Relaxed structures: monolayer MoSSe (S side down) on Y(10-10)

The learned potential PET-MAD placed the sheet on the contact. DFT then relaxed the sheet and the contact's outer planes.

The sheet on a slab of the contact (Mo16S16Se16Y42), relaxed in r2SCAN+rVV10:
90
Lattice="0 5.6061 0 -25.8932 0 0 0 0 26.4491" pbc="T T F"
Y -24.044 2.803 6.926
Y -20.345 2.803 6.926
Y -16.646 2.803 6.926
Y -12.947 2.803 6.926
Y -9.248 2.803 6.926
Y -5.549 2.803 6.926
Y -1.849 2.803 6.926
Y -22.194 0 7.976
Y -18.495 0 7.976
Y -14.796 0 7.976
Y -11.097 0 7.976
Y -7.398 0 7.976
Y -3.699 0 7.976
Y 0 0 7.976
Y -22.194 2.803 10.004
Y -18.495 2.803 10.004
Y -14.796 2.803 10.004
Y -11.097 2.803 10.004
Y -7.398 2.803 10.004
Y -3.699 2.803 10.004
Y 0 2.803 10.004
Y -24.044 0 10.931
Y -20.345 0 10.931
Y -16.646 0 10.931
Y -12.947 0 10.931
Y -9.248 0 10.931
Y -5.549 0 10.931
Y -1.849 0 10.931
Y -13.064 2.833 13.231
Y -9.095 2.825 13.244
Y -24.046 2.649 13.293
Y -20.482 2.665 13.293
Y -1.72 2.658 13.289
Y -16.85 2.713 13.361
Y -5.347 2.705 13.355
Y -25.839 5.393 13.67
Y -22.258 5.4 13.673
Y -18.697 5.413 13.744
Y -3.5 5.403 13.735
Y -15.026 5.592 14.026
Y -7.143 5.565 13.993
Y -11.071 0.137 14.078
S -25.783 1.854 15.305
S -22.32 1.856 15.316
S -18.922 1.845 15.416
S -3.294 1.841 15.4
S -24.05 4.504 15.501
S -20.607 4.506 15.579
S -1.603 4.503 15.578
S -4.96 4.485 15.734
S -12.658 1.664 15.849
S -6.462 1.798 15.842
S -17.262 4.493 15.754
S -9.581 1.683 15.894
S -15.772 1.804 15.873
S -8.106 4.403 16.114
S -14.135 4.389 16.155
S -11.132 4.351 16.306
Mo -25.702 0.016 17.027
Mo -22.401 0.012 17.029
Mo -24.063 2.551 17.022
Mo -20.679 2.515 17.1
Mo -1.534 2.501 17.092
Mo -19.048 0.011 17.188
Mo -3.175 0.018 17.173
Mo -4.631 2.548 17.307
Mo -17.601 2.564 17.324
Mo -15.849 5.534 17.449
Mo -6.387 5.526 17.429
Mo -14.181 2.478 17.613
Mo -8.013 2.514 17.594
Mo -11.135 2.401 17.716
Mo -9.53 5.547 17.67
Mo -12.704 5.571 17.684
Se -24.056 4.542 18.621
Se -20.812 4.535 18.679
Se -1.412 4.532 18.664
Se -25.687 1.787 18.764
Se -22.43 1.789 18.759
Se -17.603 4.522 18.949
Se -4.622 4.516 18.924
Se -19.24 1.722 18.987
Se -2.986 1.723 18.975
Se -16.015 1.742 19.176
Se -6.205 1.733 19.159
Se -14.367 4.465 19.241
Se -7.857 4.476 19.231
Se -11.118 4.441 19.343
Se -12.74 1.673 19.515
Se -9.483 1.682 19.473

The sheet on a slab of the contact (Mo16S16Se16Y56), relaxed in r2SCAN+rVV10:
104
Lattice="0 5.6061 0 -25.8932 0 0 0 0 29.7015" pbc="T T F"
Y -22.194 2.803 6.974
Y -18.495 2.803 6.974
Y -14.796 2.803 6.974
Y -11.097 2.803 6.974
Y -7.398 2.803 6.974
Y -3.699 2.803 6.974
Y 0 2.803 6.974
Y -24.044 0 8.08
Y -20.345 0 8.08
Y -16.646 0 8.08
Y -12.947 0 8.08
Y -9.248 0 8.08
Y -5.549 0 8.08
Y -1.849 0 8.08
Y -24.044 2.803 10.029
Y -20.345 2.803 10.029
Y -16.646 2.803 10.029
Y -12.947 2.803 10.029
Y -9.248 2.803 10.029
Y -5.549 2.803 10.029
Y -1.849 2.803 10.029
Y -22.194 0 11.091
Y -18.495 0 11.091
Y -14.796 0 11.091
Y -11.097 0 11.091
Y -7.398 0 11.091
Y -3.699 0 11.091
Y 0 0 11.091
Y -22.194 2.803 13.345
Y -18.495 2.803 13.345
Y -14.796 2.803 13.345
Y -11.097 2.803 13.345
Y -7.398 2.803 13.345
Y -3.699 2.803 13.345
Y 0 2.803 13.345
Y -24.044 0 14.175
Y -20.345 0 14.175
Y -16.646 0 14.175
Y -12.947 0 14.175
Y -9.248 0 14.175
Y -5.549 0 14.175
Y -1.849 0 14.175
Y -24.172 2.685 16.515
Y -5.423 2.684 16.514
Y -1.847 2.67 16.521
Y -16.77 2.845 16.474
Y -12.815 2.843 16.476
Y -20.535 2.733 16.577
Y -9.055 2.734 16.578
Y -3.639 5.422 16.91
Y -0.058 5.432 16.919
Y -22.385 5.439 16.976
Y -7.202 5.444 16.981
Y -18.726 5.599 17.234
Y -10.862 5.594 17.227
Y -14.792 0.152 17.293
S -3.587 1.88 18.541
S -22.608 1.863 18.649
S -0.113 1.888 18.556
S -6.975 1.861 18.663
S -1.85 4.526 18.747
S -24.292 4.521 18.813
S -5.295 4.52 18.814
S -20.948 4.499 18.983
S -8.645 4.498 18.979
S -16.332 1.682 19.103
S -13.258 1.684 19.113
S -19.45 1.816 19.094
S -10.142 1.811 19.089
S -17.811 4.41 19.365
S -11.782 4.411 19.36
S -14.797 4.363 19.528
Mo -0.189 0.048 20.262
Mo -3.507 0.052 20.267
Mo -24.35 2.534 20.34
Mo -5.207 2.532 20.34
Mo -1.872 2.567 20.267
Mo -22.735 0.041 20.418
Mo -6.86 0.033 20.415
Mo -21.28 2.573 20.557
Mo -8.324 2.582 20.557
Mo -19.525 5.544 20.674
Mo -10.065 5.538 20.674
Mo -17.876 2.511 20.836
Mo -11.704 2.516 20.834
Mo -14.8 2.416 20.947
Mo -16.38 5.572 20.907
Mo -13.212 5.569 20.907
Se -24.495 4.561 21.912
Se -5.096 4.561 21.913
Se -1.847 4.574 21.851
Se -3.479 1.81 22.019
Se -0.22 1.822 21.996
Se -22.917 1.743 22.229
Se -6.673 1.747 22.212
Se -21.286 4.541 22.174
Se -8.305 4.541 22.177
Se -9.896 1.747 22.404
Se -19.693 1.752 22.404
Se -18.048 4.485 22.468
Se -11.544 4.486 22.47
Se -14.796 4.453 22.574
Se -16.422 1.689 22.726
Se -13.168 1.692 22.719
